Relaxed structures from a DFT study of these cases:
- the reaction EtOH → OEt* + H* (by O-H scission; EtOH = ethanol) on amorphous HfO2 with 6.7 OH per nm²
- the reaction OH* + EtOH → OEt* + H2O (EtOH = ethanol) on amorphous HfO2 with 6.7 OH per nm²
- ethanol adsorbed on amorphous HfO2 with 6.7 OH per nm²

They can include metastable forms and reference structures, such as a clean host or a free molecule. Learned potentials proposed many of the starting structures, and made any amorphous part.

A slab (C2H20Hf28O64), relaxed in r2SCAN+rVV10 with the first 49 atoms held:
114
Lattice="11.0452 0 0 -0.3012 10.8186 0 0 0 32.5" pbc="T T F"
H 3.936 6.808 6
O 4.146 7.474 6.655
H 0.503 1.544 7.021
H 2.618 3.776 7.006
O 1.034 0.885 7.479
O 1.971 3.436 7.627
H 6.892 8.544 7.691
O 1.544 9.102 7.87
O 9.528 8.735 8.066
Hf 3.057 7.979 8.209
H 4.377 10.627 8.22
O 2.018 6.307 8.3
O 4.565 9.685 8.312
O 6.901 8.256 8.61
Hf -0.088 9.996 8.558
O 10.165 4.413 8.75
Hf 2.333 1.742 8.914
O 4.261 1.958 8.916
Hf 1.026 4.792 8.981
H 6.879 6.044 8.958
O 9.872 0.572 9.287
O 6.962 5.309 9.578
O 7.57 2.533 9.751
Hf 8.725 8.243 9.782
O 1.72 0.124 9.932
Hf 5.617 9.168 10.042
O 1.548 3.061 10.13
Hf 8.717 4.309 10.109
O 3.958 7.954 10.117
Hf 5.618 2.347 10.356
O 9.403 6.454 10.39
O 10.53 9.066 10.431
O 5.564 0.263 10.567
Hf 8.797 1.012 10.78
O 7.66 9.826 10.836
O 0.983 5.385 10.872
O 5.046 4.194 10.951
O 6.887 7.56 10.973
O 9.74 2.813 11.216
Hf 6.206 5.764 11.69
O 1.466 8.172 11.661
Hf 0.732 10.249 11.7
Hf -0.152 6.857 11.828
Hf 0.517 3.438 11.92
O 7.726 4.499 11.956
O 4.279 2.08 12.061
O 6.846 1.814 12.203
Hf 3.387 7.977 12.179
O 5.192 9.052 12.168
O 9.966 0.166 12.261
O 0.985 1.483 12.341
O 4.171 6.116 12.329
Hf 5.169 0.301 12.634
O 10.296 5.04 12.596
O 2.798 10.175 12.552
Hf 4.013 3.999 12.737
O 9.414 8.102 12.781
Hf 7.387 8.679 12.756
O 2.083 3.872 13.168
O 6.784 6.859 13.481
O 6.691 10.45 13.491
Hf 7.475 3.14 13.618
O 5.751 4.245 13.584
O 0.456 9.91 13.733
O 0.391 6.876 13.915
Hf 10.79 1.07 13.991
O 8.858 1.733 14.246
O -0.077 3.162 14.24
O 3.012 8.108 14.244
O 4.423 0.177 14.525
Hf 10.191 5.163 14.581
Hf 10.151 8.607 14.743
O 8.265 4.684 14.812
H 5.71 4.953 14.824
O 7.977 8.786 14.843
Hf 2.253 10.093 14.754
O 3.16 5.19 15.038
Hf 7.916 0.142 15.135
O 1.575 1.233 15.075
O 6.562 1.884 15.091
Hf 1.845 3.338 15.17
O 3.89 2.865 15.35
Hf 1.907 6.809 15.361
O 9.639 10.54 15.401
Hf 7.366 6.75 15.466
O 9.444 6.86 15.598
O 0.71 5.066 15.839
O 5.779 5.371 15.759
O 0.992 8.614 15.877
Hf 4.95 1.307 16.1
O 6.088 7.994 16.481
H 5.226 7.623 16.696
O 3.12 10.662 16.709
O 6.226 10.678 16.67
Hf 4.189 4.625 16.77
H 6.073 9.693 16.76
H 8.916 4.367 17.226
O 3.041 6.493 17.167
O 2.319 3.629 17.272
H 2.505 10.733 17.443
O 5.054 2.789 17.608
H 1.637 4.23 17.594
O 7.656 5.964 17.594
H 6.75 5.713 17.937
H 10.279 6.343 17.972
H 2.959 6.967 17.997
C 8.61 4.997 18.069
H 5.503 2.954 18.44
O 5.21 5.285 18.459
C 9.792 5.694 18.701
H 8.099 4.355 18.792
H 4.989 6.086 18.937
H 10.516 4.954 19.049
H 9.473 6.295 19.554

A slab (C2H20Hf28O64), relaxed in r2SCAN+rVV10 with the first 49 atoms held:
114
Lattice="11.0452 0 0 -0.3012 10.8186 0 0 0 32.5" pbc="T T F"
H 3.936 6.808 6
O 4.146 7.474 6.655
H 0.503 1.544 7.021
H 2.618 3.776 7.006
O 1.034 0.885 7.479
O 1.971 3.436 7.627
H 6.892 8.544 7.691
O 1.544 9.102 7.87
O 9.528 8.735 8.066
Hf 3.057 7.979 8.209
H 4.377 10.627 8.22
O 2.018 6.307 8.3
O 4.565 9.685 8.312
O 6.901 8.256 8.61
Hf -0.088 9.996 8.558
O 10.165 4.413 8.75
Hf 2.333 1.742 8.914
O 4.261 1.958 8.916
Hf 1.026 4.792 8.981
H 6.879 6.044 8.958
O 9.872 0.572 9.287
O 6.962 5.309 9.578
O 7.57 2.533 9.751
Hf 8.725 8.243 9.782
O 1.72 0.124 9.932
Hf 5.617 9.168 10.042
O 1.548 3.061 10.13
Hf 8.717 4.309 10.109
O 3.958 7.954 10.117
Hf 5.618 2.347 10.356
O 9.403 6.454 10.39
O 10.53 9.066 10.431
O 5.564 0.263 10.567
Hf 8.797 1.012 10.78
O 7.66 9.826 10.836
O 0.983 5.385 10.872
O 5.046 4.194 10.951
O 6.887 7.56 10.973
O 9.74 2.813 11.216
Hf 6.206 5.764 11.69
O 1.466 8.172 11.661
Hf 0.732 10.249 11.7
Hf -0.152 6.857 11.828
Hf 0.517 3.438 11.92
O 7.726 4.499 11.956
O 4.279 2.08 12.061
O 6.846 1.814 12.203
Hf 3.387 7.977 12.179
O 5.192 9.052 12.168
O 9.962 0.163 12.25
O 0.987 1.479 12.339
O 4.174 6.113 12.333
O 2.79 10.165 12.542
Hf 5.182 0.302 12.639
O 10.293 5.04 12.588
Hf 4.029 3.996 12.775
O 9.399 8.092 12.8
Hf 7.373 8.717 12.765
O 2.084 3.891 13.158
O 6.731 6.896 13.477
O 6.685 10.467 13.544
Hf 7.479 3.118 13.609
O 5.783 4.259 13.603
O 0.446 9.895 13.72
O 0.389 6.865 13.92
Hf 10.777 1.055 13.973
O -0.084 3.154 14.212
O 3.009 8.107 14.247
O 8.851 1.716 14.263
O 4.395 0.155 14.509
Hf 10.223 5.154 14.571
Hf 10.149 8.587 14.749
Hf 2.234 10.071 14.743
O 8.286 4.688 14.803
H 5.816 4.843 14.919
O 7.942 8.761 14.868
O 3.199 5.223 15.014
O 1.552 1.232 15.069
O 6.533 1.889 15.096
Hf 1.85 3.315 15.14
Hf 7.937 0.148 15.239
O 3.894 2.879 15.223
Hf 7.419 6.693 15.38
Hf 1.916 6.804 15.379
O 9.654 10.507 15.363
O 9.457 6.826 15.627
O 0.736 5.032 15.825
O 5.899 5.269 15.852
O 0.983 8.614 15.864
Hf 4.891 1.325 16.044
H 9.777 2.634 16.464
O 6.089 10.63 16.665
O 3.068 10.685 16.694
Hf 4.178 4.672 16.77
H 5.955 9.69 16.888
O 6.612 7.615 16.964
O 8.508 1.242 17.21
O 2.354 3.561 17.236
H 7.709 3.805 17.232
O 2.948 6.439 17.179
C 9.33 2.409 17.434
H 2.433 10.751 17.412
H 6.036 7.099 17.547
O 5.015 2.768 17.618
H 1.685 4.155 17.597
H 7.75 1.239 17.807
C 8.511 3.574 17.935
H 9.147 4.457 18.04
H 3.15 6.891 18.001
H 10.126 2.133 18.132
O 4.892 5.482 18.494
H 4.823 2.71 18.556
H 8.081 3.355 18.917
H 5.657 5.092 18.922

A slab (C2H20Hf28O64), relaxed in r2SCAN+rVV10 with the first 49 atoms held:
114
Lattice="11.0452 0 0 -0.3012 10.8186 0 0 0 32.5" pbc="T T F"
H 3.936 6.808 6
O 4.146 7.474 6.655
H 0.503 1.544 7.021
H 2.618 3.776 7.006
O 1.034 0.885 7.479
O 1.971 3.436 7.627
H 6.892 8.544 7.691
O 1.544 9.102 7.87
O 9.528 8.735 8.066
Hf 3.057 7.979 8.209
H 4.377 10.627 8.22
O 2.018 6.307 8.3
O 4.565 9.685 8.312
O 6.901 8.256 8.61
Hf -0.088 9.996 8.558
O 10.165 4.413 8.75
Hf 2.333 1.742 8.914
O 4.261 1.958 8.916
Hf 1.026 4.792 8.981
H 6.879 6.044 8.958
O 9.872 0.572 9.287
O 6.962 5.309 9.578
O 7.57 2.533 9.751
Hf 8.725 8.243 9.782
O 1.72 0.124 9.932
Hf 5.617 9.168 10.042
O 1.548 3.061 10.13
Hf 8.717 4.309 10.109
O 3.958 7.954 10.117
Hf 5.618 2.347 10.356
O 9.403 6.454 10.39
O 10.53 9.066 10.431
O 5.564 0.263 10.567
Hf 8.797 1.012 10.78
O 7.66 9.826 10.836
O 0.983 5.385 10.872
O 5.046 4.194 10.951
O 6.887 7.56 10.973
O 9.74 2.813 11.216
Hf 6.206 5.764 11.69
O 1.466 8.172 11.661
Hf 0.732 10.249 11.7
Hf -0.152 6.857 11.828
Hf 0.517 3.438 11.92
O 7.726 4.499 11.956
O 4.279 2.08 12.061
O 6.846 1.814 12.203
Hf 3.387 7.977 12.179
O 5.192 9.052 12.168
O 9.969 0.171 12.258
O 0.995 1.488 12.346
O 4.178 6.118 12.34
Hf 5.155 0.296 12.632
O 10.291 5.043 12.595
O 2.793 10.187 12.553
Hf 7.386 8.695 12.744
Hf 4.037 3.975 12.804
O 9.411 8.1 12.795
O 2.077 3.958 13.151
O 6.747 6.891 13.472
O 6.701 10.463 13.477
Hf 7.492 3.144 13.588
O 5.803 4.286 13.6
O 0.452 9.913 13.731
O 0.392 6.875 13.923
Hf 10.792 1.067 13.99
O -0.068 3.16 14.214
O 3.007 8.115 14.245
O 8.862 1.733 14.26
O 4.476 0.074 14.54
Hf 10.232 5.16 14.581
O 8.295 4.699 14.815
Hf 10.157 8.608 14.754
O 7.942 8.775 14.841
Hf 2.254 10.084 14.765
H 5.806 4.887 14.919
O 3.881 2.831 15.006
Hf 7.907 0.144 15.13
O 1.559 1.236 15.077
O 6.555 1.884 15.054
Hf 1.863 3.335 15.122
O 3.218 5.24 15.066
Hf 7.436 6.708 15.387
Hf 1.919 6.813 15.38
O 9.622 10.533 15.395
O 9.476 6.848 15.622
O 0.75 5.036 15.83
O 5.891 5.331 15.842
O 0.995 8.64 15.863
Hf 4.874 1.42 15.995
O 3.104 10.772 16.701
O 6.595 0.014 16.777
H 8.491 2.749 16.752
Hf 4.207 4.783 16.844
O 6.695 7.639 16.987
H 6.167 9.921 17.095
O 2.456 3.531 17.187
O 2.917 6.512 17.204
H 2.784 0.086 17.423
O 5.074 2.918 17.485
H 1.763 4.034 17.632
H 6.125 7.148 17.6
C 8.603 2.84 17.84
H 9.526 4.786 17.765
H 7.761 4.815 17.885
H 5.934 2.872 17.964
H 3.079 7.001 18.014
H 9.517 2.316 18.146
H 7.351 1.349 18.169
C 8.663 4.298 18.224
O 7.473 2.252 18.505
O 4.934 5.668 18.502
H 5.547 5.209 19.081
H 8.742 4.41 19.307

A slab (C2H20Hf28O64), relaxed in r2SCAN+rVV10 with the first 49 atoms held:
114
Lattice="11.0452 0 0 -0.3012 10.8186 0 0 0 32.5" pbc="T T F"
H 3.936 6.808 6
O 4.146 7.474 6.655
H 0.503 1.544 7.021
H 2.618 3.776 7.006
O 1.034 0.885 7.479
O 1.971 3.436 7.627
H 6.892 8.544 7.691
O 1.544 9.102 7.87
O 9.528 8.735 8.066
Hf 3.057 7.979 8.209
H 4.377 10.627 8.22
O 2.018 6.307 8.3
O 4.565 9.685 8.312
O 6.901 8.256 8.61
Hf -0.088 9.996 8.558
O 10.165 4.413 8.75
Hf 2.333 1.742 8.914
O 4.261 1.958 8.916
Hf 1.026 4.792 8.981
H 6.879 6.044 8.958
O 9.872 0.572 9.287
O 6.962 5.309 9.578
O 7.57 2.533 9.751
Hf 8.725 8.243 9.782
O 1.72 0.124 9.932
Hf 5.617 9.168 10.042
O 1.548 3.061 10.13
Hf 8.717 4.309 10.109
O 3.958 7.954 10.117
Hf 5.618 2.347 10.356
O 9.403 6.454 10.39
O 10.53 9.066 10.431
O 5.564 0.263 10.567
Hf 8.797 1.012 10.78
O 7.66 9.826 10.836
O 0.983 5.385 10.872
O 5.046 4.194 10.951
O 6.887 7.56 10.973
O 9.74 2.813 11.216
Hf 6.206 5.764 11.69
O 1.466 8.172 11.661
Hf 0.732 10.249 11.7
Hf -0.152 6.857 11.828
Hf 0.517 3.438 11.92
O 7.726 4.499 11.956
O 4.279 2.08 12.061
O 6.846 1.814 12.203
Hf 3.387 7.977 12.179
O 5.192 9.052 12.168
O 9.976 0.168 12.249
O 0.999 1.49 12.344
O 4.182 6.122 12.342
Hf 5.151 0.295 12.634
O 10.286 5.046 12.605
O 2.795 10.187 12.552
Hf 7.389 8.703 12.741
Hf 4.039 3.969 12.811
O 9.415 8.105 12.794
O 2.077 3.964 13.147
O 6.768 6.894 13.472
O 6.696 10.466 13.484
Hf 7.497 3.138 13.576
O 5.814 4.301 13.586
O 0.456 9.915 13.731
O 0.389 6.878 13.928
Hf 10.792 1.066 13.983
O 8.863 1.73 14.234
O -0.065 3.159 14.209
O 3.006 8.123 14.248
O 4.461 0.113 14.534
Hf 10.235 5.159 14.591
Hf 10.161 8.615 14.754
O 7.947 8.786 14.838
Hf 2.258 10.101 14.764
O 8.302 4.655 14.89
H 5.8 4.931 14.866
O 3.886 2.837 14.978
Hf 7.904 0.154 15.139
O 1.558 1.238 15.075
O 6.567 1.908 15.057
Hf 1.873 3.332 15.117
O 3.215 5.258 15.053
Hf 1.914 6.825 15.381
Hf 7.424 6.755 15.398
O 9.624 10.536 15.389
O 9.467 6.849 15.622
O 0.755 5.028 15.828
O 5.879 5.378 15.793
O 0.991 8.648 15.867
Hf 4.895 1.43 16.011
H 9.646 2.389 16.545
H 7.825 4.097 16.617
O 3.104 10.792 16.702
O 6.213 10.794 16.69
Hf 4.216 4.82 16.816
O 6.634 7.713 16.951
H 6.086 9.882 17.006
O 2.505 3.514 17.177
O 2.883 6.503 17.218
H 2.787 0.086 17.429
O 5.181 2.985 17.438
C 9.551 2.375 17.634
O 7.725 3.994 17.586
H 6.057 7.21 17.553
H 6.119 3.174 17.661
H 1.818 3.983 17.665
H 8.878 1.56 17.916
H 9.709 4.517 17.869
H 3.077 7.013 18.009
H 10.536 2.158 18.055
C 9.017 3.704 18.126
O 4.983 5.745 18.432
H 5.755 5.339 18.837
H 8.899 3.704 19.211

A slab (C2H20Hf28O64), relaxed in r2SCAN+rVV10 with the first 49 atoms held:
114
Lattice="11.0452 0 0 -0.3012 10.8186 0 0 0 32.5" pbc="T T F"
H 3.936 6.808 6
O 4.146 7.474 6.655
H 0.503 1.544 7.021
H 2.618 3.776 7.006
O 1.034 0.885 7.479
O 1.971 3.436 7.627
H 6.892 8.544 7.691
O 1.544 9.102 7.87
O 9.528 8.735 8.066
Hf 3.057 7.979 8.209
H 4.377 10.627 8.22
O 2.018 6.307 8.3
O 4.565 9.685 8.312
O 6.901 8.256 8.61
Hf -0.088 9.996 8.558
O 10.165 4.413 8.75
Hf 2.333 1.742 8.914
O 4.261 1.958 8.916
Hf 1.026 4.792 8.981
H 6.879 6.044 8.958
O 9.872 0.572 9.287
O 6.962 5.309 9.578
O 7.57 2.533 9.751
Hf 8.725 8.243 9.782
O 1.72 0.124 9.932
Hf 5.617 9.168 10.042
O 1.548 3.061 10.13
Hf 8.717 4.309 10.109
O 3.958 7.954 10.117
Hf 5.618 2.347 10.356
O 9.403 6.454 10.39
O 10.53 9.066 10.431
O 5.564 0.263 10.567
Hf 8.797 1.012 10.78
O 7.66 9.826 10.836
O 0.983 5.385 10.872
O 5.046 4.194 10.951
O 6.887 7.56 10.973
O 9.74 2.813 11.216
Hf 6.206 5.764 11.69
O 1.466 8.172 11.661
Hf 0.732 10.249 11.7
Hf -0.152 6.857 11.828
Hf 0.517 3.438 11.92
O 7.726 4.499 11.956
O 4.279 2.08 12.061
O 6.846 1.814 12.203
Hf 3.387 7.977 12.179
O 5.192 9.052 12.168
O 9.971 0.155 12.242
O 0.988 1.478 12.336
O 4.177 6.113 12.331
O 2.795 10.164 12.544
Hf 5.176 0.3 12.639
O 10.29 5.04 12.589
Hf 4.028 4 12.766
O 9.4 8.092 12.795
Hf 7.374 8.718 12.764
O 2.09 3.877 13.159
O 6.737 6.89 13.475
O 6.681 10.468 13.545
Hf 7.482 3.119 13.602
O 5.775 4.244 13.609
O 0.446 9.897 13.723
O 0.388 6.867 13.918
Hf 10.779 1.056 13.967
O 8.85 1.705 14.216
O -0.078 3.153 14.202
O 3.014 8.108 14.247
O 4.387 0.194 14.508
Hf 10.222 5.147 14.573
Hf 10.151 8.583 14.746
Hf 2.237 10.079 14.745
O 8.287 4.664 14.833
H 5.805 4.843 14.933
O 7.949 8.762 14.859
O 3.2 5.205 15.018
O 1.552 1.227 15.073
O 6.56 1.902 15.139
Hf 7.941 0.143 15.233
Hf 1.859 3.316 15.152
O 3.893 2.864 15.302
Hf 7.412 6.688 15.38
Hf 1.924 6.8 15.376
O 9.653 10.51 15.382
O 9.452 6.823 15.618
O 0.738 5.036 15.816
O 5.888 5.281 15.856
O 0.982 8.612 15.863
Hf 4.909 1.301 16.084
H 10.256 2.45 16.482
O 6.098 10.592 16.622
H 7.867 2.324 16.742
O 3.081 10.664 16.698
Hf 4.176 4.659 16.794
O 6.598 7.637 16.943
H 5.994 9.651 16.861
O 8.449 1.614 17.062
O 2.33 3.581 17.25
O 2.944 6.439 17.177
C 9.732 2.181 17.406
H 2.469 10.692 17.439
H 6.014 7.126 17.524
H 10.693 0.279 17.63
O 5.036 2.783 17.617
H 1.666 4.185 17.604
H 9.554 3.101 17.97
H 3.151 6.897 17.995
C 10.525 1.185 18.212
H 0.449 1.621 18.461
H 5.262 2.756 18.547
O 4.896 5.508 18.493
H 5.652 5.171 18.976
H 10.002 0.932 19.135

A slab (C2H20Hf28O64), relaxed in r2SCAN+rVV10 with the first 49 atoms held:
114
Lattice="11.0452 0 0 -0.3012 10.8186 0 0 0 32.5" pbc="T T F"
H 3.936 6.808 6
O 4.146 7.474 6.655
H 0.503 1.544 7.021
H 2.618 3.776 7.006
O 1.034 0.885 7.479
O 1.971 3.436 7.627
H 6.892 8.544 7.691
O 1.544 9.102 7.87
O 9.528 8.735 8.066
Hf 3.057 7.979 8.209
H 4.377 10.627 8.22
O 2.018 6.307 8.3
O 4.565 9.685 8.312
O 6.901 8.256 8.61
Hf -0.088 9.996 8.558
O 10.165 4.413 8.75
Hf 2.333 1.742 8.914
O 4.261 1.958 8.916
Hf 1.026 4.792 8.981
H 6.879 6.044 8.958
O 9.872 0.572 9.287
O 6.962 5.309 9.578
O 7.57 2.533 9.751
Hf 8.725 8.243 9.782
O 1.72 0.124 9.932
Hf 5.617 9.168 10.042
O 1.548 3.061 10.13
Hf 8.717 4.309 10.109
O 3.958 7.954 10.117
Hf 5.618 2.347 10.356
O 9.403 6.454 10.39
O 10.53 9.066 10.431
O 5.564 0.263 10.567
Hf 8.797 1.012 10.78
O 7.66 9.826 10.836
O 0.983 5.385 10.872
O 5.046 4.194 10.951
O 6.887 7.56 10.973
O 9.74 2.813 11.216
Hf 6.206 5.764 11.69
O 1.466 8.172 11.661
Hf 0.732 10.249 11.7
Hf -0.152 6.857 11.828
Hf 0.517 3.438 11.92
O 7.726 4.499 11.956
O 4.279 2.08 12.061
O 6.846 1.814 12.203
Hf 3.387 7.977 12.179
O 5.192 9.052 12.168
O 9.964 0.168 12.259
O 0.986 1.482 12.338
O 4.178 6.118 12.331
Hf 5.158 0.298 12.633
O 10.288 5.04 12.587
O 2.799 10.18 12.551
Hf 4.023 3.996 12.759
O 9.409 8.106 12.785
Hf 7.383 8.685 12.755
O 2.084 3.886 13.154
O 6.78 6.871 13.496
O 6.687 10.457 13.492
Hf 7.48 3.13 13.602
O 5.775 4.259 13.582
O 0.454 9.916 13.729
O 0.389 6.878 13.911
Hf 10.789 1.07 13.986
O 8.859 1.726 14.249
O -0.074 3.161 14.221
O 3.009 8.119 14.247
O 4.432 0.166 14.53
Hf 10.209 5.159 14.567
Hf 10.153 8.614 14.742
H 5.745 4.956 14.833
O 7.948 8.786 14.847
Hf 2.252 10.097 14.758
O 8.296 4.634 14.85
O 3.167 5.222 15.011
Hf 7.909 0.141 15.141
O 1.569 1.238 15.071
O 6.565 1.891 15.091
Hf 1.855 3.339 15.153
O 3.899 2.877 15.26
Hf 1.907 6.818 15.374
O 9.63 10.536 15.397
Hf 7.392 6.757 15.471
O 9.453 6.859 15.591
O 0.715 5.053 15.823
O 5.815 5.382 15.762
O 0.981 8.636 15.863
Hf 4.926 1.351 16.077
O 3.111 10.706 16.708
O 6.231 10.722 16.697
H 7.876 4.579 16.759
Hf 4.176 4.714 16.778
O 6.448 7.867 16.855
H 6.128 9.771 16.932
O 2.35 3.603 17.237
O 2.891 6.445 17.201
H 9.748 3.34 17.391
O 7.862 5.305 17.413
H 2.5 10.774 17.447
H 5.891 7.356 17.463
O 5.057 2.856 17.578
H 1.679 4.193 17.6
H 9.858 5.825 17.667
H 3.163 6.96 17.965
C 9.089 5.239 18.176
C 9.526 3.804 18.358
O 5.007 5.598 18.396
H 5.419 2.909 18.464
H 5.941 5.407 18.535
H 8.753 3.212 18.852
H 10.434 3.754 18.962
H 8.868 5.716 19.133

A slab (C2H20Hf28O64), relaxed in r2SCAN+rVV10 with the first 49 atoms held:
114
Lattice="11.0452 0 0 -0.3012 10.8186 0 0 0 32.5" pbc="T T F"
H 3.936 6.808 6
O 4.146 7.474 6.655
H 0.503 1.544 7.021
H 2.618 3.776 7.005
O 1.034 0.885 7.479
O 1.971 3.436 7.627
H 6.892 8.544 7.691
O 1.544 9.102 7.87
O 9.528 8.735 8.066
Hf 3.057 7.979 8.209
H 4.377 10.627 8.22
O 2.018 6.307 8.3
O 4.565 9.685 8.312
O 6.901 8.256 8.61
Hf -0.088 9.996 8.558
O 10.165 4.413 8.75
Hf 2.333 1.742 8.914
O 4.261 1.958 8.916
Hf 1.026 4.792 8.981
H 6.879 6.044 8.958
O 9.872 0.572 9.287
O 6.962 5.309 9.578
O 7.57 2.533 9.751
Hf 8.725 8.243 9.782
O 1.72 0.124 9.932
Hf 5.617 9.168 10.042
O 1.548 3.061 10.13
Hf 8.717 4.309 10.109
O 3.958 7.954 10.117
Hf 5.618 2.347 10.356
O 9.403 6.454 10.39
O 10.53 9.066 10.431
O 5.564 0.263 10.567
Hf 8.797 1.012 10.78
O 7.66 9.826 10.836
O 0.983 5.385 10.872
O 5.046 4.194 10.951
O 6.887 7.56 10.973
O 9.74 2.813 11.216
Hf 6.206 5.764 11.69
O 1.466 8.172 11.661
Hf 0.732 10.249 11.7
Hf -0.152 6.857 11.828
Hf 0.517 3.438 11.92
O 7.726 4.499 11.956
O 4.279 2.08 12.061
O 6.846 1.814 12.203
Hf 3.387 7.977 12.179
O 5.192 9.052 12.168
O 9.973 0.174 12.254
O 0.999 1.488 12.344
O 4.167 6.12 12.336
Hf 5.17 0.301 12.634
O 10.285 5.042 12.586
O 2.79 10.173 12.565
Hf 4.028 3.983 12.781
O 9.408 8.108 12.793
Hf 7.38 8.666 12.763
O 2.075 3.948 13.159
O 6.752 6.871 13.459
O 6.699 10.447 13.496
Hf 7.486 3.147 13.593
O 5.787 4.273 13.578
O 0.447 9.916 13.728
O 0.408 6.873 13.9
Hf 10.783 1.069 13.983
O -0.072 3.156 14.207
O 8.855 1.734 14.256
O 3.084 8.117 14.297
O 4.453 0.117 14.533
Hf 10.218 5.156 14.567
Hf 10.141 8.612 14.742
O 8.277 4.715 14.812
Hf 2.241 10.109 14.763
H 5.763 4.877 14.889
O 7.94 8.756 14.887
Hf 7.898 0.152 15.142
O 1.562 1.234 15.075
O 6.552 1.9 15.053
O 3.88 2.864 15.096
Hf 1.859 3.337 15.135
O 3.209 5.267 15.062
H 4.738 8.015 15.274
Hf 1.885 6.807 15.379
O 9.617 10.537 15.388
Hf 7.426 6.664 15.457
O 9.491 6.843 15.57
O 0.735 5.039 15.815
O 5.86 5.281 15.821
O 0.99 8.645 15.848
O 5.472 8.012 15.931
Hf 4.895 1.409 16.021
H 5.113 7.58 16.723
O 3.113 10.74 16.703
O 6.206 10.811 16.713
Hf 4.18 4.769 16.842
H 5.941 9.897 16.896
O 2.393 3.564 17.211
O 2.827 6.488 17.229
H 2.801 0.036 17.435
O 5.019 2.878 17.547
O 7.418 6.878 17.453
H 1.694 4.093 17.614
H 8.879 9.169 17.667
H 9.356 6.773 18.143
H 2.97 6.961 18.051
H 5.956 6.046 18.243
H 5.646 2.985 18.266
O 5.046 5.711 18.351
C 8.386 7.204 18.425
C 8.527 8.705 18.593
H 7.568 9.156 18.859
H 8.09 6.754 19.382
H 9.249 8.941 19.378

A slab (C2H18Hf28O63), relaxed in r2SCAN+rVV10 with the first 49 atoms held:
111
Lattice="11.0452 0 0 -0.3012 10.8186 0 0 0 32.5" pbc="T T F"
H 3.936 6.808 6
O 4.147 7.473 6.655
H 0.503 1.544 7.021
H 2.618 3.776 7.005
O 1.034 0.885 7.479
O 1.971 3.436 7.627
H 6.892 8.544 7.691
O 1.544 9.102 7.869
O 9.528 8.735 8.066
Hf 3.057 7.979 8.209
H 4.377 10.627 8.22
O 2.018 6.307 8.3
O 4.565 9.685 8.312
O 6.901 8.257 8.61
Hf -0.088 9.996 8.559
O 10.165 4.413 8.75
Hf 2.333 1.742 8.914
O 4.261 1.958 8.916
Hf 1.026 4.792 8.981
H 6.879 6.044 8.958
O 9.872 0.572 9.287
O 6.962 5.309 9.578
O 7.571 2.533 9.751
Hf 8.725 8.243 9.782
O 1.72 0.124 9.932
Hf 5.617 9.168 10.042
O 1.548 3.061 10.13
Hf 8.717 4.309 10.109
O 3.958 7.954 10.117
Hf 5.618 2.347 10.356
O 9.403 6.454 10.389
O 10.53 9.066 10.431
O 5.564 0.263 10.567
Hf 8.797 1.012 10.78
O 7.66 9.826 10.836
O 0.983 5.385 10.872
O 5.046 4.194 10.951
O 6.887 7.56 10.973
O 9.74 2.813 11.216
Hf 6.206 5.764 11.69
O 1.466 8.172 11.661
Hf 0.733 10.249 11.7
Hf -0.152 6.857 11.828
Hf 0.517 3.438 11.92
O 7.726 4.499 11.956
O 4.279 2.079 12.061
O 6.846 1.814 12.203
Hf 3.387 7.977 12.179
O 5.192 9.052 12.168
O 9.97 0.176 12.257
O 0.997 1.489 12.348
O 4.176 6.121 12.34
Hf 5.159 0.298 12.633
O 10.285 5.042 12.589
O 2.79 10.19 12.554
Hf 4.034 3.972 12.804
O 9.407 8.106 12.81
Hf 7.381 8.682 12.754
O 2.073 3.973 13.151
O 6.76 6.879 13.46
O 6.709 10.459 13.483
Hf 7.483 3.146 13.587
O 5.801 4.299 13.593
O 0.448 9.915 13.73
O 0.403 6.866 13.911
Hf 10.786 1.069 13.988
O -0.063 3.158 14.203
O 3.008 8.122 14.25
O 8.858 1.74 14.273
O 4.473 0.073 14.538
Hf 10.248 5.149 14.574
O 8.298 4.709 14.826
Hf 10.158 8.613 14.756
Hf 2.251 10.088 14.76
H 5.718 5 14.875
O 7.906 8.744 14.887
O 6.54 1.888 15.027
O 3.876 2.826 14.966
Hf 7.891 0.155 15.14
O 1.552 1.235 15.083
Hf 1.874 3.336 15.122
O 3.218 5.257 15.073
Hf 7.481 6.653 15.385
Hf 1.912 6.811 15.373
O 9.604 10.525 15.385
O 9.512 6.84 15.611
O 0.755 5.029 15.822
O 5.823 5.44 15.793
O 0.983 8.644 15.859
Hf 4.869 1.429 15.983
O 6.519 0.044 16.735
O 3.1 10.778 16.702
Hf 4.199 4.843 16.88
O 2.459 3.552 17.192
O 2.838 6.512 17.242
O 7.077 7.304 17.244
H 6.024 10.017 17.155
H 2.764 0.119 17.404
O 5.059 2.93 17.468
H 8.433 8.843 17.537
H 1.744 4.044 17.613
H 3.002 7.051 18.018
H 5.734 3.048 18.143
C 7.855 8.1 18.11
H 5.809 6.274 18.244
H 9.496 6.721 18.294
O 5.101 5.632 18.432
H 7.183 8.665 18.774
C 8.799 7.254 18.944
H 8.235 6.525 19.529
H 9.374 7.88 19.63
